Relaxed structures: P-6m2 MoP(10-10) on Pnma Sb2Se3(100)

13 cells of MoP(10-10) on 3 of Sb2Se3(100), with [2-429] along [001]; the film is strained by +3.5% and +0.8% in the plane and −1.4% along its normal. The learned potential PET-MAD placed the film on the substrate, for up to three pairs of terminations. DFT then relaxed up to 6 Å on each side of the interface, with the rest of the substrate held and the rest of the film rigid, and the same atoms of each slab alone.

The interface (65 Mo, 65 P, 48 Sb and 72 Se atoms), relaxed in r2SCAN+rVV10:
250
Lattice="0 11.6356 0 -11.9745 0 0 0 0 50.4" pbc="T T F"
Se -10.981 2.22 6.702
Se -6.989 2.22 6.702
Se -2.998 2.22 6.702
Se -8.986 5.281 7.52
Se -4.995 5.281 7.52
Se -1.004 5.281 7.52
Sb -8.989 0.526 7.575
Sb -4.997 0.526 7.575
Sb -1.006 0.526 7.575
Se -10.977 10.084 8.698
Se -6.986 10.084 8.698
Se -2.994 10.084 8.698
Sb -10.982 4.043 8.764
Sb -6.991 4.043 8.764
Sb -2.999 4.043 8.764
Sb -8.986 7.879 9.681
Sb -4.995 7.879 9.681
Sb -1.004 7.879 9.681
Se -8.983 1.492 9.953
Se -4.991 1.492 9.953
Se -1 1.492 9.953
Se -10.981 6.416 10.784
Se -6.989 6.416 10.784
Se -2.998 6.416 10.784
Sb -10.982 11.212 11.027
Sb -6.99 11.212 11.027
Sb -2.999 11.212 11.027
Se -8.981 9.385 11.852
Se -4.989 9.385 11.852
Se -0.998 9.385 11.852
Se -10.977 3.567 12.806
Se -6.985 3.567 12.806
Se -2.994 3.567 12.806
Sb -8.981 5.378 13.586
Sb -4.989 5.378 13.586
Sb -0.998 5.378 13.586
Se -8.981 0.633 13.798
Se -4.989 0.633 13.798
Se -0.998 0.633 13.798
Se -10.977 7.304 14.687
Se -6.985 7.304 14.687
Se -2.994 7.304 14.687
Sb -10.977 1.996 14.968
Sb -6.985 1.996 14.968
Sb -2.994 1.996 14.968
Sb -8.981 9.64 15.687
Sb -4.989 9.64 15.687
Sb -0.998 9.64 15.687
Se -8.981 4.331 15.968
Se -4.989 4.331 15.968
Se -0.998 4.331 15.968
Se -10.977 11.002 16.857
Se -6.985 11.002 16.857
Se -2.994 11.002 16.857
Sb -10.977 6.258 17.069
Sb -6.985 6.258 17.069
Sb -2.994 6.258 17.069
Se -8.981 8.068 17.849
Se -4.989 8.068 17.849
Se -0.998 8.068 17.849
Se -10.977 2.251 18.803
Se -6.985 2.251 18.803
Se -2.994 2.251 18.803
Sb -8.981 0.44 19.582
Sb -4.989 0.44 19.582
Sb -0.998 0.44 19.582
Se -8.981 5.184 19.794
Se -4.989 5.184 19.794
Se -0.998 5.184 19.794
Se -10.977 10.149 20.684
Se -6.985 10.149 20.684
Se -2.994 10.149 20.684
Sb -10.977 3.822 20.964
Sb -6.985 3.822 20.964
Sb -2.994 3.822 20.964
Sb -8.981 7.814 21.684
Sb -4.989 7.814 21.684
Sb -0.998 7.814 21.684
Se -8.981 1.487 21.964
Se -4.989 1.487 21.964
Se -0.998 1.487 21.964
Se -10.977 6.451 22.854
Se -6.985 6.451 22.854
Se -2.994 6.451 22.854
Sb -10.977 11.196 23.066
Sb -6.985 11.196 23.066
Sb -2.994 11.196 23.066
Se -8.981 9.385 23.845
Se -4.989 9.385 23.845
Se -0.998 9.385 23.845
Se -10.948 3.568 24.748
Se -7.008 3.621 24.76
Se -2.93 3.625 24.755
Sb -8.99 5.488 25.554
Sb -4.885 5.505 25.587
Se -4.988 0.741 25.712
Sb -0.961 5.601 25.653
Se -8.951 0.678 25.768
Se -0.979 0.71 25.758
Se -7.002 7.233 26.588
Se -2.919 7.216 26.696
Se -10.956 7.297 26.735
Sb -6.928 2.167 26.914
Sb -3.024 2.179 26.911
Sb -11.02 2.283 26.972
Sb -4.988 9.97 27.393
Sb -8.977 10.226 27.442
Sb -0.991 10.203 27.446
Se -4.952 4.211 27.898
Se -0.967 4.224 27.926
Se -8.985 4.281 27.931
Se -6.93 11.067 28.897
Se -3.042 11.088 28.866
Sb -6.899 6.131 28.97
Se -10.973 11.124 28.957
Sb -10.977 6.078 29.175
Sb -3.125 6.305 29.383
Se -5.056 8.102 29.47
Se -8.88 7.841 29.849
Se -1.024 8.051 29.791
P -6.542 4.773 31.918
P -7.469 0.318 32.027
P -0.101 1.177 31.978
P -4.707 2.072 31.966
P -9.317 2.979 31.961
P -1.966 3.89 31.965
P -11.133 5.656 32.011
P -3.745 6.534 32.046
P -10.221 10.143 32.048
P -2.854 11.04 32.041
P -8.386 7.459 32.104
P -1.04 8.332 32.103
P -5.62 9.283 32.088
Mo -9.77 0.733 33.014
Mo -2.405 1.627 33.006
Mo -7.003 2.535 32.997
Mo -11.62 3.404 32.992
Mo -4.243 4.293 32.999
Mo -8.837 5.198 32.996
Mo -1.461 6.07 33.034
Mo -6.073 7.009 33.017
Mo -10.697 7.924 33.039
Mo -7.909 9.731 33.041
Mo -0.555 10.594 33.027
Mo -5.163 11.482 33.05
Mo -3.337 8.813 33.053
P -1.488 0.301 34.816
P -6.092 1.202 34.82
P -10.69 2.085 34.808
P -3.316 2.977 34.811
P -7.913 3.871 34.807
P -0.535 4.745 34.823
P -5.154 5.651 34.81
P -9.761 6.548 34.824
P -2.392 7.443 34.835
P -6.996 8.345 34.824
P -11.606 9.243 34.838
P -4.243 10.147 34.845
P -8.86 11.049 34.832
Mo -3.777 0.746 35.72
Mo -8.38 1.641 35.72
Mo -1.015 2.528 35.718
Mo -5.62 3.424 35.717
Mo -10.22 4.315 35.714
Mo -2.852 5.207 35.719
Mo -7.459 6.107 35.713
Mo -0.092 6.997 35.721
Mo -4.698 7.895 35.721
Mo -9.303 8.798 35.722
Mo -1.936 9.693 35.721
Mo -6.547 10.588 35.721
Mo -11.153 11.481 35.718
P -7.461 0.291 37.564
P -0.092 1.186 37.564
P -4.698 2.081 37.564
P -9.303 2.976 37.564
P -1.934 3.871 37.564
P -6.54 4.766 37.564
P -11.145 5.661 37.564
P -3.776 6.556 37.564
P -8.382 7.451 37.564
P -1.013 8.346 37.564
P -5.619 9.241 37.564
P -10.224 10.136 37.564
P -2.855 11.031 37.564
Mo -9.766 0.74 38.473
Mo -2.397 1.635 38.473
Mo -7.003 2.53 38.473
Mo -11.608 3.425 38.473
Mo -4.239 4.32 38.473
Mo -8.845 5.215 38.473
Mo -1.476 6.11 38.473
Mo -6.082 7.005 38.473
Mo -10.687 7.9 38.473
Mo -3.318 8.795 38.473
Mo -7.924 9.69 38.473
Mo -0.555 10.585 38.473
Mo -5.16 11.48 38.473
P -1.479 0.293 40.328
P -6.085 1.188 40.328
P -10.69 2.083 40.328
P -3.321 2.978 40.328
P -7.927 3.873 40.328
P -0.558 4.768 40.328
P -5.163 5.663 40.328
P -9.769 6.558 40.328
P -2.4 7.453 40.328
P -7.006 8.348 40.328
P -11.611 9.243 40.328
P -4.242 10.138 40.328
P -8.848 11.033 40.328
Mo -3.784 0.74 41.224
Mo -8.389 1.635 41.224
Mo -1.02 2.53 41.224
Mo -5.626 3.425 41.224
Mo -10.231 4.32 41.224
Mo -2.862 5.215 41.224
Mo -7.468 6.11 41.224
Mo -0.099 7.005 41.224
Mo -4.705 7.9 41.224
Mo -9.31 8.795 41.224
Mo -1.941 9.69 41.224
Mo -6.547 10.585 41.224
Mo -11.152 11.48 41.224
P -7.473 0.29 43.13
P -0.104 1.185 43.13
P -4.709 2.08 43.13
P -9.315 2.975 43.13
P -1.946 3.87 43.13
P -6.552 4.766 43.13
P -11.157 5.661 43.13
P -3.788 6.556 43.13
P -8.394 7.451 43.13
P -1.025 8.346 43.13
P -5.631 9.241 43.13
P -10.236 10.136 43.13
P -2.867 11.031 43.13
Mo -9.775 0.739 43.765
Mo -2.407 1.634 43.765
Mo -7.012 2.529 43.765
Mo -11.618 3.424 43.765
Mo -4.249 4.319 43.765
Mo -8.854 5.214 43.765
Mo -1.486 6.109 43.765
Mo -6.091 7.004 43.765
Mo -10.697 7.899 43.765
Mo -3.328 8.794 43.765
Mo -7.933 9.69 43.765
Mo -0.564 10.585 43.765
Mo -5.17 11.48 43.765

The strained slab of P-6m2 MoP(10-10) alone (65 Mo and 65 P atoms), relaxed in r2SCAN+rVV10:
130
Lattice="0 11.6356 0 -11.9745 0 0 0 0 25.6" pbc="T T F"
P -7.451 0.26 6.963
P -0.08 1.153 6.964
P -4.689 2.053 6.97
P -9.295 2.951 6.957
P -1.923 3.845 6.961
P -6.527 4.734 6.963
P -11.135 5.631 6.965
P -3.769 6.533 6.965
P -8.376 7.423 6.962
P -1.004 8.315 6.958
P -5.606 9.209 6.966
P -10.215 10.111 6.974
P -2.846 11.009 6.96
Mo -9.749 0.713 7.95
Mo -11.599 3.393 7.95
Mo -4.223 4.293 7.95
Mo -8.83 5.187 7.949
Mo -1.465 6.08 7.95
Mo -2.384 1.608 7.951
Mo -6.993 2.497 7.95
Mo -6.074 6.972 7.95
Mo -10.675 7.872 7.95
Mo -3.301 8.77 7.95
Mo -7.913 9.661 7.951
Mo -0.545 10.552 7.951
Mo -5.15 11.45 7.95
P -1.464 0.263 9.754
P -6.069 1.158 9.756
P -10.675 2.053 9.754
P -3.306 2.949 9.757
P -7.912 3.842 9.754
P -0.542 4.738 9.754
P -5.148 5.633 9.754
P -9.755 6.527 9.754
P -2.386 7.424 9.754
P -6.991 8.317 9.756
P -11.597 9.213 9.757
P -4.227 10.108 9.755
P -8.833 11.003 9.757
Mo -3.766 0.71 10.652
Mo -8.373 1.605 10.652
Mo -1.002 2.5 10.652
Mo -5.609 3.396 10.651
Mo -10.214 4.29 10.651
Mo -2.846 5.186 10.652
Mo -7.452 6.08 10.652
Mo -0.083 6.975 10.651
Mo -4.688 7.871 10.651
Mo -9.294 8.764 10.652
Mo -1.925 9.661 10.652
Mo -6.53 10.555 10.652
Mo -11.136 11.451 10.652
P -7.45 0.263 12.497
P -0.082 1.158 12.497
P -4.687 2.053 12.497
P -9.293 2.948 12.497
P -1.924 3.843 12.497
P -6.529 4.738 12.497
P -11.135 5.633 12.497
P -3.766 6.528 12.497
P -8.371 7.423 12.497
P -1.003 8.318 12.497
P -5.608 9.213 12.497
P -10.214 10.108 12.497
P -2.845 11.003 12.497
Mo -9.755 0.712 13.407
Mo -2.387 1.607 13.407
Mo -6.992 2.502 13.407
Mo -11.598 3.397 13.407
Mo -4.229 4.292 13.407
Mo -8.834 5.187 13.407
Mo -1.466 6.082 13.407
Mo -6.071 6.977 13.407
Mo -10.677 7.872 13.407
Mo -3.308 8.767 13.407
Mo -7.913 9.662 13.407
Mo -0.544 10.557 13.407
Mo -5.15 11.452 13.407
P -1.468 0.265 15.262
P -6.074 1.16 15.262
P -10.68 2.055 15.262
P -3.311 2.95 15.262
P -7.916 3.845 15.262
P -0.547 4.74 15.262
P -5.153 5.635 15.262
P -9.758 6.53 15.262
P -2.39 7.425 15.262
P -6.995 8.32 15.262
P -11.601 9.215 15.262
P -4.232 10.11 15.262
P -8.837 11.005 15.262
Mo -3.773 0.712 16.157
Mo -8.379 1.607 16.157
Mo -1.01 2.502 16.157
Mo -5.615 3.397 16.157
Mo -10.221 4.292 16.157
Mo -2.852 5.187 16.157
Mo -7.458 6.082 16.157
Mo -0.089 6.977 16.157
Mo -4.694 7.872 16.157
Mo -9.3 8.767 16.157
Mo -1.931 9.662 16.157
Mo -6.536 10.557 16.157
Mo -11.142 11.452 16.157
P -7.462 0.262 18.064
P -0.093 1.157 18.064
P -4.699 2.052 18.064
P -9.305 2.947 18.064
P -1.936 3.842 18.064
P -6.541 4.737 18.064
P -11.147 5.632 18.064
P -3.778 6.527 18.064
P -8.383 7.423 18.064
P -1.014 8.318 18.064
P -5.62 9.213 18.064
P -10.226 10.108 18.064
P -2.857 11.003 18.064
Mo -9.765 0.711 18.698
Mo -2.396 1.606 18.698
Mo -7.002 2.501 18.698
Mo -11.607 3.396 18.698
Mo -4.238 4.291 18.698
Mo -8.844 5.186 18.698
Mo -1.475 6.081 18.698
Mo -6.081 6.976 18.698
Mo -10.686 7.871 18.698
Mo -3.317 8.766 18.698
Mo -7.923 9.661 18.698
Mo -0.554 10.556 18.698
Mo -5.16 11.451 18.698
